Relaxed structures from a DFT study of Ir-Si divacancy in IrSi (Pnma)

They can include metastable forms and reference structures, such as a clean host or a free molecule. Learned potentials proposed many of the starting structures, and made any amorphous part.

A periodic cell (47 Ir and 47 Si atoms), relaxed in r2SCAN:
94
Lattice="0 -9.7603 6.2696 0 9.7603 6.2696 -11.0834 0 -6.2696" pbc="T T T"
Si -10.078 0.861 -2.757
Si -10.049 4.072 -2.759
Si -9.969 -2.44 -2.626
Ir -8.302 2.484 -1.854
Ir -8.311 -4.127 -1.847
Ir -8.31 -0.752 -1.847
Ir -5.56 -0.849 -1.278
Ir -5.538 2.441 -1.272
Si -7.288 -5.72 -0.395
Si -7.337 -2.44 -0.411
Si -1.785 0.708 -0.414
Si -7.289 0.84 -0.394
Si -7.306 4.098 -0.378
Si -3.722 -0.954 0.338
Si -9.306 -7.334 0.402
Si -9.33 -4.068 0.379
Si -9.33 -0.812 0.38
Si -3.776 2.379 0.43
Si -9.306 2.454 0.402
Si -9.398 5.708 0.412
Ir -11.075 -5.687 1.281
Ir -5.531 -5.603 1.293
Ir -5.515 -2.44 1.299
Ir -5.531 0.721 1.293
Ir -11.075 0.808 1.281
Ir -0.001 0.789 1.267
Ir -5.525 4.079 1.308
Ir -8.301 -5.673 1.836
Ir -8.327 -2.44 1.844
Ir -2.775 0.664 1.816
Ir -8.301 0.793 1.836
Ir -8.423 7.32 1.849
Ir -8.3 -8.976 1.855
Ir -2.76 4.03 1.858
Ir -8.3 4.096 1.855
Ir -2.709 -2.441 2.033
Si -6.53 -7.3 2.714
Si -1.006 -4.029 2.697
Si -1.007 -0.852 2.698
Si -6.53 2.419 2.713
Si -1.018 2.424 2.734
Si -6.546 5.688 2.745
Si -6.546 8.953 2.744
Si -6.551 -4.037 2.771
Si -6.551 -0.844 2.772
Si -4.538 -5.701 3.525
Si -10.049 0.808 3.51
Si -4.538 0.819 3.525
Si -10.078 4.019 3.513
Si -4.532 7.32 3.506
Si -4.517 -8.977 3.563
Si -10.135 -2.44 3.565
Si -4.493 -2.44 3.594
Si -4.516 4.098 3.565
Ir -2.778 -7.339 4.424
Ir -8.311 -4.039 4.427
Ir -8.311 -0.841 4.427
Ir -8.302 2.395 4.416
Ir -2.779 2.455 4.421
Ir -2.811 5.773 4.366
Ir -2.812 8.871 4.364
Ir -2.762 -4.212 4.45
Ir -2.762 -0.669 4.451
Ir 0 -4.112 4.908
Ir 0 -0.768 4.908
Ir -0.013 5.588 4.935
Ir -0.003 -7.371 4.985
Ir -5.534 -4.08 5.004
Ir -5.534 -0.801 5.005
Ir -5.538 2.438 4.996
Ir -0.003 2.49 4.985
Ir -5.561 5.731 4.992
Si -1.809 -2.441 5.787
Si -1.747 -5.766 5.909
Si -7.315 -2.44 5.895
Si -7.306 0.781 5.892
Si -1.747 0.885 5.909
Si -1.786 4.171 5.853
Si -3.721 5.833 6.608
Si -3.757 -4.1 6.668
Si -9.399 -0.829 6.681
Si -3.754 -0.78 6.672
Si -3.777 2.502 6.695
Ir -0.017 -2.441 7.497
Ir 0 4.091 7.537
Ir -5.572 -2.441 7.571
Ir -5.525 0.803 7.578
Ir -2.786 -2.444 8.071
Ir -2.76 0.86 8.126
Ir -2.774 4.212 8.085
Si -1.026 -4.03 8.981
Si -1.027 -0.85 8.979
Si -1.017 2.457 9.005
Ir -0.013 -0.708 11.204

A periodic cell (47 Ir and 47 Si atoms), relaxed in r2SCAN:
94
Lattice="0 -9.7603 6.2696 0 9.7603 6.2696 -11.0834 0 -6.2696" pbc="T T T"
Ir -10.993 0.918 -5.112
Si -10.14 0.712 -2.847
Si -9.988 -2.311 -2.75
Si -10.072 4.032 -2.723
Ir -8.303 -4.042 -1.869
Ir -8.292 -0.751 -1.84
Ir -8.315 2.417 -1.848
Ir -5.523 -0.798 -1.272
Ir -11.081 2.32 -1.316
Ir -5.538 2.412 -1.296
Ir -11.073 -0.81 -1.243
Si -7.283 -5.692 -0.423
Si -7.311 -2.417 -0.408
Si -1.737 0.746 -0.42
Si -7.296 0.828 -0.36
Si -7.301 4.069 -0.405
Si -9.328 -4.084 0.345
Si -9.326 -7.298 0.378
Si -9.329 -0.808 0.43
Si -9.315 2.445 0.376
Si -3.784 2.425 0.368
Si -9.384 5.705 0.44
Si -3.691 -0.849 0.457
Si -9.412 8.929 0.459
Ir -11.077 4.042 1.239
Ir -11.081 -5.669 1.268
Ir -5.534 -5.675 1.284
Ir -5.547 -2.381 1.283
Ir -5.532 0.768 1.295
Ir -11.075 0.866 1.334
Ir -5.524 4.01 1.275
Ir -8.305 -5.693 1.838
Ir -2.723 -2.613 1.828
Ir -8.324 -2.488 1.838
Ir -2.73 0.915 1.79
Ir -8.392 7.331 1.833
Ir -8.277 -8.921 1.855
Ir -8.322 0.848 1.868
Ir -2.759 4.011 1.863
Ir -8.295 4.053 1.856
Si -1.014 -4.016 2.633
Si -6.536 -7.309 2.738
Si -6.544 -4.044 2.735
Si -6.607 -0.813 2.749
Si -6.543 2.412 2.746
Si -0.999 2.378 2.729
Si -6.523 5.662 2.714
Si -6.524 8.977 2.75
Si -4.507 -8.967 3.531
Si -10.084 -2.471 3.52
Si -4.525 -2.4 3.507
Si -4.503 0.77 3.497
Si -10.079 4.133 3.503
Si -4.554 7.336 3.52
Si -4.528 -5.663 3.568
Si -10.111 0.819 3.592
Si -4.519 4.035 3.565
Ir -2.767 -7.368 4.427
Ir -8.328 -4.078 4.423
Ir -2.775 -3.958 4.42
Ir -8.372 -0.818 4.418
Ir -2.797 -0.802 4.448
Ir -2.771 2.324 4.415
Ir -8.314 2.43 4.438
Ir -2.787 5.781 4.418
Ir -2.763 8.853 4.424
Ir -0.001 -7.215 4.936
Ir -0.003 -3.887 4.854
Ir -5.555 -3.99 4.992
Ir -5.603 -0.817 4.992
Ir -5.541 2.359 4.977
Ir -5.547 5.708 4.973
Ir -0.018 5.715 5.011
Si -1.791 -5.665 5.831
Si -1.77 4.055 5.814
Si -7.353 -2.437 5.88
Si -1.758 -2.399 5.89
Si -7.337 0.794 5.887
Si -1.732 0.784 5.904
Si -1.65 7.302 5.998
Si -3.801 -0.801 6.644
Si -3.807 5.689 6.645
Si -3.775 -4.076 6.679
Si -3.769 2.44 6.662
Ir 0.001 -2.544 7.555
Ir -5.581 -2.425 7.572
Ir -5.521 0.829 7.554
Ir -2.787 -2.419 8.094
Ir -2.753 0.816 8.114
Ir -2.767 4.085 8.126
Si -1.051 -4.086 9.023
Si -0.988 -0.848 8.995
Si -1.02 2.474 9.019
Ir -0.025 -0.919 11.317

A periodic cell (47 Ir and 47 Si atoms), relaxed in r2SCAN:
94
Lattice="0 -9.7603 6.2696 0 9.7603 6.2696 -11.0834 0 -6.2696" pbc="T T T"
Si -10.01 -2.322 -2.736
Si -10.075 3.989 -2.749
Ir -8.3 -4.02 -1.864
Ir -8.311 -0.902 -1.787
Ir -8.335 2.569 -1.787
Ir -5.532 -0.784 -1.289
Ir -5.544 2.396 -1.287
Si -7.291 -5.691 -0.42
Si -7.259 -2.445 -0.372
Si -7.368 0.828 -0.42
Si -7.286 4.094 -0.358
Si -9.345 -7.336 0.366
Si -9.319 -4.11 0.37
Si -9.324 -0.812 0.41
Si -3.759 -0.802 0.357
Si -9.327 2.424 0.421
Si -3.769 2.425 0.358
Si -9.365 5.747 0.448
Si -3.75 -4.038 0.472
Si -9.472 8.953 0.45
Ir -0.025 0.899 1.177
Ir -5.539 -5.782 1.294
Ir -11.082 -5.729 1.275
Ir -11.07 -2.528 1.261
Ir -5.47 -2.388 1.298
Ir -11.063 0.773 1.304
Ir -5.561 0.795 1.28
Ir -5.527 4.022 1.299
Ir -8.298 -8.943 1.823
Ir -8.305 -5.779 1.839
Ir -8.283 -2.484 1.839
Ir -2.778 0.82 1.801
Ir -8.391 7.429 1.847
Ir -2.613 -2.302 1.917
Ir -8.325 0.809 1.874
Ir -2.762 4.006 1.861
Ir -8.304 4.075 1.86
Si -1.084 -4.007 2.644
Si -6.518 -4.086 2.712
Si -0.959 -0.694 2.705
Si -6.571 2.421 2.74
Si -6.52 5.702 2.715
Si -6.582 -7.354 2.774
Si -6.582 -0.81 2.754
Si -0.959 2.366 2.798
Si -6.574 8.991 2.77
Si -4.485 -8.957 3.531
Si -4.537 -5.714 3.541
Si -10.058 -2.515 3.499
Si -4.557 0.81 3.494
Si -10.074 4.122 3.498
Si -4.543 7.337 3.516
Si -4.519 -2.415 3.555
Si -10.113 0.796 3.592
Si -4.537 4.061 3.565
Ir -2.762 -7.306 4.4
Ir -8.317 -4.109 4.406
Ir -2.776 -4.064 4.408
Ir -8.349 -0.843 4.435
Ir -2.792 -0.722 4.405
Ir -8.327 2.433 4.437
Ir -2.8 2.405 4.409
Ir -2.781 5.755 4.442
Ir -2.759 8.833 4.406
Ir -0.006 -7.219 4.939
Ir -0.001 -3.962 4.867
Ir -5.542 -4.066 4.995
Ir -5.573 -0.794 4.987
Ir -0.039 -0.773 4.968
Ir -5.563 2.396 4.978
Ir -0.052 2.444 5.049
Ir -5.529 5.731 5.007
Ir -0.012 5.679 5.014
Si -1.73 -8.976 5.789
Si -1.763 -2.39 5.817
Si -1.767 -5.682 5.865
Si -7.336 -2.448 5.878
Si -7.339 0.786 5.899
Si -1.71 0.831 5.887
Si -1.762 4.063 5.854
Si -1.65 7.292 5.993
Si -3.773 -0.789 6.643
Si -3.779 2.405 6.644
Si -3.777 -4.084 6.685
Ir -5.567 -2.361 7.566
Ir -5.503 0.816 7.556
Ir -0.006 4.144 7.556
Ir -2.774 -2.423 8.075
Ir -2.726 0.799 8.127
Ir -2.781 3.993 8.096
Si -1.038 -4.098 9.011
Si -0.99 -0.879 8.984
Si -0.967 2.457 8.984
Ir -0.018 -0.981 11.258

A periodic cell (47 Ir and 47 Si atoms), relaxed in r2SCAN:
94
Lattice="0 -9.7603 6.2696 0 9.7603 6.2696 -11.0834 0 -6.2696" pbc="T T T"
Ir -11.077 0.663 -5.003
Si -10.046 -2.452 -2.763
Si -10.073 0.79 -2.727
Si -10.044 4.074 -2.687
Ir -8.326 -0.842 -1.857
Ir -8.322 -4.061 -1.837
Ir -8.296 2.449 -1.842
Ir -11.082 -7.295 -1.281
Ir -5.57 -0.846 -1.274
Ir -5.537 2.447 -1.312
Ir -11.061 2.461 -1.273
Si -1.78 0.723 -0.453
Si -7.311 -5.697 -0.394
Si -7.319 -2.445 -0.371
Si -7.313 0.81 -0.411
Si -7.328 4.085 -0.397
Si -3.715 -0.941 0.331
Si -3.785 2.352 0.346
Si -9.416 5.723 0.287
Si -9.322 -7.361 0.419
Si -9.319 -4.062 0.413
Si -9.321 -0.814 0.389
Si -9.335 2.488 0.437
Ir -11.073 4.244 1.229
Ir -5.522 -5.623 1.271
Ir -5.529 -2.459 1.305
Ir -11.08 0.777 1.302
Ir -5.541 0.782 1.271
Ir -5.539 4.058 1.3
Ir -11.055 7.316 1.318
Ir -11.076 -5.686 1.366
Ir -8.307 -9.021 1.847
Ir -8.309 -5.7 1.84
Ir -2.775 0.704 1.809
Ir -8.313 0.807 1.839
Ir -2.768 3.887 1.828
Ir -8.312 4.179 1.842
Ir -8.268 7.264 1.822
Ir -8.316 -2.425 1.854
Ir -2.775 -2.443 1.965
Si -6.544 -7.308 2.705
Si -6.536 -0.82 2.739
Si -6.564 2.432 2.717
Si -0.973 2.362 2.726
Si -6.531 5.693 2.74
Si -6.54 8.938 2.734
Si -6.565 -4.061 2.759
Si -1.038 -4.028 2.786
Si -1.05 -0.837 2.772
Si -4.53 -5.699 3.493
Si -10.06 0.84 3.529
Si -4.532 0.854 3.507
Si -10.076 4.1 3.533
Si -4.529 4.065 3.534
Si -4.537 7.332 3.515
Si -4.495 -8.987 3.564
Si -4.541 -2.45 3.601
Si -10.093 -2.431 3.595
Ir -2.806 5.657 4.278
Ir -2.766 -7.284 4.375
Ir -8.467 -4.042 4.362
Ir -8.29 -0.834 4.428
Ir -2.785 -0.688 4.447
Ir -8.314 2.441 4.411
Ir -2.75 2.485 4.432
Ir -2.804 8.836 4.384
Ir -2.803 -4.172 4.479
Ir -11.075 -0.726 4.936
Ir -5.593 -4.131 5.005
Ir -0.022 -4.045 4.998
Ir -0.015 -0.859 4.981
Ir -5.535 -0.75 4.976
Ir -5.537 2.458 4.995
Ir -5.556 5.712 4.98
Si -7.267 -2.456 5.849
Si -1.815 -2.428 5.844
Si -1.667 4.198 5.792
Si -1.732 -5.744 5.911
Si -7.303 0.814 5.874
Si -1.743 0.866 5.902
Si -9.322 -0.863 6.635
Si -3.795 -0.766 6.644
Si -3.706 5.821 6.559
Si -3.745 -4.107 6.734
Si -3.734 2.511 6.697
Ir -5.514 -2.443 7.537
Ir -0.003 -2.451 7.605
Ir -5.53 0.809 7.573
Ir -2.777 -2.347 8.097
Ir -2.755 0.801 8.126
Ir -2.755 4.247 8.081
Si -1.176 -4.068 8.873
Si -1.002 2.496 8.938
Si -1.006 -0.843 9.037

A periodic cell (47 Ir and 47 Si atoms), relaxed in r2SCAN:
94
Lattice="0 -9.7603 6.2696 0 9.7603 6.2696 -11.0834 0 -6.2696" pbc="T T T"
Si -10.035 4.089 -2.774
Si -10.111 0.89 -2.729
Si -9.908 -2.44 -2.605
Ir -8.307 -4.161 -1.83
Ir -8.316 -0.634 -1.83
Ir -8.31 2.548 -1.812
Ir -11.082 -4.057 -1.339
Ir -5.546 -0.806 -1.302
Ir -5.544 2.472 -1.274
Si -7.339 -2.401 -0.467
Si -7.289 -5.741 -0.378
Si -1.75 0.765 -0.439
Si -7.299 0.9 -0.349
Si -7.37 4.193 -0.334
Si -9.341 -7.374 0.364
Si -9.27 -4.08 0.423
Si -9.352 -0.764 0.356
Si -3.756 -0.833 0.395
Si -3.772 2.443 0.408
Si -9.304 2.529 0.451
Si -9.417 8.815 0.475
Ir -5.549 -5.757 1.291
Ir -11.069 -5.65 1.286
Ir -11.062 -2.463 1.269
Ir -5.491 -2.378 1.262
Ir -5.548 0.806 1.309
Ir -0.024 0.792 1.271
Ir -5.515 4.098 1.272
Ir -8.334 -8.992 1.835
Ir -8.3 -5.819 1.82
Ir -8.281 -2.336 1.787
Ir -2.789 0.804 1.839
Ir -2.617 -2.466 1.905
Ir -8.318 0.775 1.893
Ir -2.759 4.093 1.855
Ir -8.281 4.176 1.882
Ir -8.278 7.356 1.99
Si -6.544 -4.057 2.667
Si -0.991 -4.077 2.671
Si -1.041 -0.822 2.684
Si -6.59 2.479 2.703
Si -1.012 2.462 2.725
Si -6.556 8.947 2.733
Si -6.552 -7.362 2.76
Si -6.554 -0.81 2.774
Si -6.548 5.681 2.751
Si -4.548 -5.687 3.527
Si -10.047 -2.48 3.481
Si -4.519 -2.447 3.508
Si -10.078 4.095 3.499
Si -4.545 4.075 3.533
Si -4.553 7.32 3.526
Si -4.521 -8.94 3.55
Si -10.082 0.756 3.599
Si -4.542 0.8 3.561
Ir -8.31 -4.065 4.303
Ir -2.772 -7.315 4.428
Ir -2.769 -4.083 4.413
Ir -2.775 -0.805 4.427
Ir -8.329 2.451 4.41
Ir -2.778 2.511 4.421
Ir -2.817 5.749 4.445
Ir -2.772 8.835 4.425
Ir -8.329 -0.994 4.456
Ir -0.008 -0.821 4.901
Ir -0.03 5.697 4.949
Ir -0.005 -7.286 4.965
Ir -5.556 -4.049 4.962
Ir -5.562 -0.884 4.995
Ir -5.555 2.442 4.964
Ir -0.008 2.588 5
Ir -5.57 5.697 4.999
Si -7.35 0.742 5.839
Si -1.763 0.853 5.849
Si -1.764 -5.694 5.878
Si -1.765 -2.446 5.853
Si -1.763 4.115 5.902
Si -7.378 -2.569 5.978
Si -1.668 7.29 5.98
Si -3.765 -4.063 6.638
Si -3.773 -0.811 6.66
Si -3.782 2.438 6.663
Si -3.817 5.708 6.687
Ir -5.548 0.793 7.542
Ir -0.003 0.787 7.548
Ir -5.528 -2.459 7.556
Ir -0.01 3.978 7.601
Ir -2.763 -2.446 8.104
Ir -2.771 0.811 8.126
Ir -2.795 4.086 8.108
Si -1.039 -4.056 9.03
Si -1.008 -0.848 9.004
Si -1.024 2.412 9.008
Ir -0.012 -0.992 11.308

A periodic cell (47 Ir and 47 Si atoms), relaxed in r2SCAN:
94
Lattice="0 -9.7603 6.2696 0 9.7603 6.2696 -11.0834 0 -6.2696" pbc="T T T"
Ir -11.067 0.802 -4.991
Si -10.137 0.759 -2.706
Si -10.022 4.062 -2.726
Ir -8.331 -4.191 -1.825
Ir -8.331 -0.756 -1.844
Ir -8.304 2.393 -1.841
Ir -5.53 -0.855 -1.277
Ir -5.534 2.426 -1.299
Ir -11.081 2.487 -1.282
Si -7.244 -5.706 -0.393
Si -7.336 -2.452 -0.448
Si -7.263 0.786 -0.404
Si -1.783 0.817 -0.431
Si -7.34 4.078 -0.4
Si -9.339 -0.854 0.34
Si -9.339 -7.325 0.38
Si -9.314 -4.058 0.4
Si -3.702 -0.812 0.41
Si -9.31 2.418 0.375
Si -3.799 2.453 0.391
Si -9.386 5.724 0.521
Ir -11.069 0.777 1.24
Ir -11.065 -5.732 1.316
Ir -5.519 -5.621 1.314
Ir -11.061 -2.448 1.28
Ir -5.444 -2.405 1.272
Ir -5.529 0.744 1.305
Ir -11.073 4.064 1.278
Ir -5.533 4.083 1.273
Ir -8.291 -5.725 1.848
Ir -8.304 0.779 1.82
Ir -2.755 0.896 1.8
Ir -8.649 7.52 1.84
Ir -8.283 -8.889 1.884
Ir -8.279 -2.416 1.857
Ir -2.48 -2.411 1.872
Ir -8.29 3.992 1.867
Ir -2.753 4.057 1.856
Si -0.159 -1.395 2.485
Si -6.505 -7.322 2.713
Si -0.958 -4.064 2.739
Si -6.567 -4.024 2.75
Si -6.511 2.413 2.733
Si -6.614 5.673 2.748
Si -6.554 -0.829 2.763
Si -1 2.392 2.766
Si -6.584 8.952 2.761
Si -4.506 -8.975 3.541
Si -4.491 -2.437 3.484
Si -10.055 0.859 3.483
Si -10.08 4.119 3.502
Si -4.553 7.318 3.499
Si -4.555 -5.649 3.556
Si -10.091 -2.428 3.554
Si -4.481 0.768 3.553
Si -4.529 4.077 3.554
Ir -2.775 -7.247 4.402
Ir -2.806 -4.045 4.396
Ir -2.779 -0.924 4.404
Ir -8.348 -0.756 4.423
Ir -8.3 2.443 4.427
Ir -2.757 2.408 4.439
Ir -2.771 5.771 4.416
Ir -2.775 8.87 4.413
Ir -8.336 -4.017 4.459
Ir -0.007 -7.301 4.945
Ir -0.008 -1.029 4.894
Ir -0.046 -4.061 4.992
Ir -5.589 -3.976 4.993
Ir -5.585 -0.873 4.994
Ir -5.513 2.414 5.002
Ir -5.533 5.737 4.995
Ir -0.008 5.685 5.029
Si -1.687 0.715 5.775
Si -1.725 -5.662 5.871
Si -1.736 -2.477 5.875
Si -7.286 0.828 5.9
Si -1.774 4.094 5.857
Si -1.616 7.335 5.91
Si -7.429 -2.395 5.958
Si -3.774 -0.849 6.605
Si -9.394 -0.693 6.635
Si -3.807 -4.084 6.653
Si -3.723 2.425 6.711
Si -3.737 5.769 6.662
Ir -5.652 -2.45 7.595
Ir -5.505 0.756 7.558
Ir -2.79 -2.464 8.083
Ir -2.747 0.712 8.106
Ir -2.763 4.157 8.097
Si -0.992 -4.068 9.017
Si -1.014 -0.839 8.994
Si -1.044 2.427 8.961
Ir -0.032 -0.738 11.241

A periodic cell (47 Ir and 47 Si atoms), relaxed in r2SCAN:
94
Lattice="0 -9.7603 6.2696 0 9.7603 6.2696 -11.0834 0 -6.2696" pbc="T T T"
Ir -11.04 0.911 -4.827
Si -9.568 -0.915 -4.189
Si -10.075 4.125 -2.766
Si -9.998 0.913 -2.525
Ir -8.413 -0.781 -1.943
Ir -8.344 -4.284 -1.794
Ir -8.298 2.633 -1.837
Ir -5.623 -0.89 -1.295
Ir -5.531 2.464 -1.3
Si -7.395 -2.487 -0.496
Si -7.321 0.843 -0.511
Si -7.248 -5.763 -0.389
Si -7.254 4.151 -0.361
Si -1.735 0.773 -0.349
Si -9.381 -0.818 0.267
Si -9.339 -7.308 0.363
Si -9.366 -4.046 0.37
Si -3.828 -0.831 0.403
Si -3.761 2.436 0.396
Si -9.316 2.465 0.373
Si -9.361 5.628 0.36
Ir -11.053 -2.323 1.227
Ir -11.059 0.792 1.249
Ir -5.537 0.861 1.24
Ir -5.507 -5.645 1.286
Ir -5.556 -2.491 1.25
Ir -5.504 4.061 1.301
Ir -11.061 7.129 1.373
Ir -8.288 -5.647 1.828
Ir -8.305 -2.455 1.789
Ir -2.773 -2.468 1.826
Ir -8.297 0.825 1.757
Ir -2.758 0.798 1.84
Ir -2.76 4.074 1.846
Ir -8.272 -8.687 1.941
Ir -8.285 4.03 1.875
Ir -8.248 7.007 1.876
Si -1.072 -0.883 2.638
Si -6.54 -0.812 2.665
Si -6.541 2.43 2.75
Si -6.596 8.905 2.68
Si -6.474 -7.264 2.754
Si -0.987 -4.101 2.844
Si -6.558 -4.049 2.756
Si -1.042 2.478 2.808
Si -6.514 5.627 2.799
Si -4.574 -8.985 3.549
Si -10.043 -2.383 3.509
Si -4.547 -2.421 3.482
Si -10.011 0.758 3.495
Si -4.537 0.796 3.491
Si -4.528 7.316 3.5
Si -4.51 -5.642 3.576
Si -10.104 4.047 3.551
Si -4.506 4.034 3.589
Ir -8.277 -0.813 4.342
Ir -2.781 -7.407 4.433
Ir -8.33 -3.974 4.428
Ir -2.812 -4 4.415
Ir -2.666 -0.812 4.395
Ir -8.327 2.343 4.42
Ir -2.794 2.38 4.43
Ir -2.764 5.777 4.411
Ir -2.829 8.933 4.446
Ir -5.518 -0.814 4.947
Ir -0.012 5.748 4.948
Ir -0.021 -7.462 4.988
Ir -5.566 -3.97 4.997
Ir -5.559 2.345 5.009
Ir -0.023 2.527 5.028
Ir -5.535 5.716 4.974
Ir -0.099 -4.151 5.081
Si -1.765 -5.713 5.829
Si -1.659 -2.382 5.819
Si -1.692 0.773 5.848
Si -1.813 4.09 5.857
Si -1.707 7.346 5.906
Si -7.385 -2.342 5.968
Si -7.395 0.709 5.968
Si -3.782 -0.822 6.63
Si -3.765 5.696 6.64
Si -3.736 -4.037 6.659
Si -3.762 2.411 6.694
Ir -0.001 -5.766 7.569
Ir -5.509 -2.493 7.555
Ir -5.538 0.795 7.57
Ir -0.003 4.049 7.564
Ir -2.731 -2.397 8.111
Ir -2.764 0.762 8.128
Ir -2.761 4.083 8.134
Si -0.996 -4.036 8.941
Si -1.017 -0.795 9.05
Si -1.04 2.411 9.007
Ir -0.018 -0.791 11.231

A periodic cell (47 Ir and 47 Si atoms), relaxed in r2SCAN:
94
Lattice="0 -9.7603 6.2696 0 9.7603 6.2696 -11.0834 0 -6.2696" pbc="T T T"
Ir -11.066 0.736 -4.996
Si -10.07 0.905 -2.795
Si -10.045 4.097 -2.761
Si -9.862 -2.363 -2.385
Ir -8.31 -0.617 -1.864
Ir -8.281 -4.214 -1.807
Ir -8.314 2.52 -1.845
Ir -11.067 -4.207 -1.408
Ir -5.557 -0.787 -1.316
Ir -5.552 2.433 -1.282
Si -7.313 -2.414 -0.5
Si -7.289 -5.804 -0.378
Si -1.704 0.779 -0.44
Si -7.305 4.171 -0.4
Si -7.291 0.903 -0.35
Si -3.773 -0.793 0.333
Si -9.35 -7.329 0.372
Si -9.265 -4.119 0.396
Si -9.342 -0.726 0.401
Si -3.749 2.425 0.395
Si -9.32 2.506 0.361
Si -3.768 -4.058 0.486
Si -9.386 8.772 0.523
Ir -11.068 -2.528 1.23
Ir -5.536 -5.783 1.288
Ir -11.062 -5.602 1.265
Ir -5.492 -2.346 1.25
Ir -5.528 0.818 1.299
Ir -11.074 0.887 1.291
Ir -5.491 4.009 1.278
Ir -8.296 -2.355 1.749
Ir -8.301 -8.922 1.838
Ir -8.287 -5.798 1.837
Ir -2.756 0.776 1.815
Ir -8.234 4.049 1.792
Ir -2.626 -2.317 1.893
Ir -8.306 0.889 1.877
Ir -2.742 4.082 1.862
Ir -8.402 7.087 1.977
Si -6.523 -4.055 2.635
Si -1.246 -4.123 2.564
Si -6.54 -7.37 2.749
Si -1.004 -0.808 2.725
Si -0.982 2.454 2.676
Si -9.946 5.296 2.716
Si -6.588 8.922 2.708
Si -6.573 -0.802 2.756
Si -6.571 2.444 2.76
Si -6.482 5.625 2.769
Si -4.528 -8.95 3.513
Si -4.565 -5.707 3.53
Si -10.034 -2.448 3.466
Si -4.514 -2.419 3.498
Si -4.533 0.776 3.533
Si -4.561 7.312 3.544
Si -10.093 0.845 3.565
Si -4.492 4.046 3.559
Ir -8.291 -4.048 4.28
Ir -2.796 -7.35 4.427
Ir -2.782 -4.105 4.396
Ir -8.324 -0.954 4.447
Ir -2.761 -0.786 4.434
Ir -2.771 2.401 4.383
Ir -2.775 8.902 4.387
Ir -8.33 2.301 4.472
Ir -2.792 5.802 4.481
Ir -0.012 5.755 4.918
Ir -0.06 -7.295 5.044
Ir -5.539 -4.024 4.955
Ir -11.08 -0.921 5.013
Ir -5.562 -0.87 4.992
Ir 0.001 -0.669 4.957
Ir -5.542 2.408 4.965
Ir -0.019 2.495 4.951
Ir -5.535 5.651 5.016
Si -1.725 -2.474 5.803
Si -1.786 4.085 5.829
Si -1.755 -5.704 5.863
Si -7.344 0.71 5.887
Si -1.774 0.835 5.895
Si -7.421 -2.584 5.967
Si -1.664 7.355 5.96
Si -3.781 -4.08 6.65
Si -3.789 2.378 6.61
Si -3.777 -0.835 6.657
Ir -5.533 0.772 7.533
Ir -0.031 3.942 7.515
Ir -5.598 -2.48 7.576
Ir -2.787 -2.459 8.093
Ir -2.754 0.801 8.117
Ir -2.803 3.922 8.104
Si -1.056 -4.049 9.045
Si -0.976 -0.839 8.955
Si -0.985 2.462 9.076

A periodic cell (47 Ir and 47 Si atoms), relaxed in r2SCAN:
94
Lattice="0 -9.7603 6.2696 0 9.7603 6.2696 -11.0834 0 -6.2696" pbc="T T T"
Ir -11.064 0.82 -5.057
Si -10.259 -2.34 -3.037
Si -10.153 0.734 -2.797
Si -10.048 4.048 -2.709
Ir -8.321 -4.03 -1.879
Ir -8.338 -0.831 -1.871
Ir -8.314 2.371 -1.855
Ir -11.069 -7.225 -1.325
Ir -5.526 -0.817 -1.28
Ir -11.078 2.391 -1.307
Ir -5.537 2.41 -1.304
Ir -11.078 5.732 -1.233
Si -1.755 0.81 -0.464
Si -7.313 -5.686 -0.449
Si -7.309 -2.429 -0.415
Si -7.292 0.771 -0.402
Si -7.327 4.05 -0.43
Si -9.366 -0.827 0.341
Si -9.327 -7.342 0.396
Si -9.315 -4.054 0.366
Si -9.327 2.407 0.388
Si -3.784 2.442 0.38
Si -9.348 5.694 0.44
Si -3.845 -4.054 0.476
Si -3.691 -0.888 0.514
Ir -5.43 -2.41 1.233
Ir -5.568 -5.724 1.277
Ir -11.065 -2.476 1.292
Ir -5.528 0.772 1.295
Ir -5.548 4.022 1.267
Ir -8.324 -5.701 1.821
Ir -8.274 -2.403 1.834
Ir -8.323 0.765 1.833
Ir -2.729 0.877 1.823
Ir -8.307 4.021 1.843
Ir -8.366 7.335 1.837
Ir -8.302 -8.977 1.858
Ir -2.776 4.074 1.857
Ir -1.223 -1.615 2.126
Si -1.131 -3.956 2.594
Si -6.549 -7.355 2.724
Si -6.566 -4.057 2.696
Si -6.552 -0.824 2.746
Si -6.539 2.397 2.736
Si -0.991 2.403 2.74
Si -6.539 5.672 2.717
Si -6.531 8.951 2.763
Si -4.489 -2.456 3.421
Si -4.483 -8.968 3.537
Si -4.568 -5.672 3.534
Si -10.069 -2.453 3.523
Si -10.092 0.826 3.544
Si -4.463 0.754 3.537
Si -10.099 4.14 3.48
Si -4.542 7.321 3.523
Si -4.539 4.058 3.559
Ir -2.771 -1.036 4.298
Ir -2.76 -7.248 4.412
Ir -8.326 -4.052 4.404
Ir -2.797 -4.053 4.373
Ir -8.333 -0.818 4.422
Ir -8.307 2.405 4.424
Ir -2.755 2.476 4.42
Ir -2.758 8.813 4.496
Ir -2.759 5.841 4.574
Ir 0 -3.966 4.915
Ir -0.042 -0.916 4.925
Ir -5.571 -3.991 4.964
Ir -5.551 -0.877 4.968
Ir -5.527 2.366 4.97
Ir -5.543 5.716 4.973
Si -1.775 0.742 5.767
Si -1.725 -5.654 5.87
Si -1.754 -2.496 5.894
Si -7.338 -2.444 5.891
Si -7.302 0.789 5.88
Si -1.765 4.095 5.874
Si -1.544 7.373 6.101
Si -3.767 -0.861 6.606
Si -3.818 -4.077 6.658
Si -9.356 -0.824 6.686
Si -3.76 2.416 6.658
Ir -5.524 0.773 7.548
Ir -0.01 4.072 7.527
Ir -0.003 -5.692 7.585
Ir -5.548 -2.423 7.558
Ir -0.019 0.778 7.551
Ir -2.762 -2.472 8.118
Ir -2.764 0.746 8.085
Ir -2.794 4.078 8.118
Si -1.015 -0.854 9.025
Si -1.006 2.444 8.982
Si -1.023 -4.065 9.059
Ir -0.004 -0.862 11.295
